Relaxed structures: GaAs0.75Sb0.25/InP on InP(001)

Each layer is strained to the substrate's lattice, and an alloy is one quasirandom cell.

A superlattice of the two layers (As18Ga24In24P24Sb6), relaxed in r2SCAN:
96
Lattice="8.3226 0 0 0 8.3226 0 0 0 34.6258" pbc="T T T"
Ga 0.071 4.136 0.642
Ga 0 0.027 0.713
Ga 4.086 4.163 0.689
Ga 4.163 0.001 0.753
As 2.062 0.016 2.083
As 6.265 0.022 2.133
As 2.057 4.144 2.08
Sb 6.262 4.152 2.148
Ga 2.004 6.245 3.404
Ga 2.074 2.074 3.48
Ga 6.251 1.991 3.631
Ga 6.354 6.347 3.563
As 0.057 2.062 4.936
As 4.107 2.058 4.93
As 0.074 6.261 4.935
Sb 4.122 6.257 4.931
Ga 0.117 0.005 6.326
Ga 0.101 4.156 6.302
Ga 4.043 0.091 6.398
Ga 4.063 4.064 6.367
As 2.065 0.015 7.819
Sb 6.254 0.017 7.81
As 2.069 4.144 7.806
Sb 6.255 4.144 7.806
Ga 2.068 2.068 9.199
Ga 2.082 6.253 9.181
Ga 6.257 2.082 9.383
Ga 6.239 6.241 9.352
As 0.056 2.07 10.64
As 4.11 2.072 10.646
As 0.05 6.254 10.635
As 4.11 6.253 10.641
Ga 0.034 0.016 12.025
Ga 4.128 -0.001 12.049
Ga 0.112 4.149 11.961
Ga 4.046 4.164 11.992
As 2.064 0.01 13.438
As 6.26 0.018 13.386
As 2.061 4.15 13.443
Sb 6.257 4.155 13.402
Ga 2.078 2.071 14.843
Ga 1.996 6.248 14.78
Ga 6.342 6.349 14.824
Ga 6.241 1.989 14.887
As 0.008 2.057 16.223
As 4.15 2.052 16.231
As 0.017 6.266 16.236
Sb 4.157 6.262 16.242
In 8.316 4.151 17.804
In 0.022 0.01 17.851
In 4.139 0.083 17.945
In 4.168 4.071 17.895
P 6.265 0.019 19.343
P 2.057 4.141 19.323
P 6.266 4.14 19.333
P 2.054 0.02 19.383
In 2.054 2.096 20.847
In 6.267 2.081 20.837
In 2.076 6.227 20.804
In 6.243 6.239 20.795
P 4.163 2.084 22.282
P 8.319 2.085 22.331
P 4.162 6.237 22.271
P 8.319 6.237 22.281
In 4.161 4.163 23.757
In 8.319 4.174 23.777
In 4.159 8.32 23.751
In 8.321 8.309 23.77
P 2.084 4.165 25.236
P 6.235 4.165 25.235
P 2.084 8.319 25.234
P 6.236 8.319 25.233
In 2.079 2.08 26.705
In 6.239 2.082 26.702
In 2.081 6.242 26.711
In 6.238 6.24 26.707
P 4.162 2.085 28.177
P 8.318 2.085 28.177
P 4.162 6.237 28.177
P 8.319 6.238 28.179
In 8.31 0 29.643
In 4.171 8.32 29.637
In 0 4.161 29.661
In 4.159 4.164 29.655
P 2.084 4.165 31.135
P 6.237 4.166 31.131
P 2.084 8.318 31.086
P 6.237 8.319 31.127
In 2.095 2.055 32.569
In 6.229 2.08 32.594
In 6.24 6.243 32.611
In 2.081 6.268 32.586
P 0.013 2.064 34.034
P 4.151 2.067 34.087
P 0.011 6.259 34.081
P 4.149 6.258 34.09
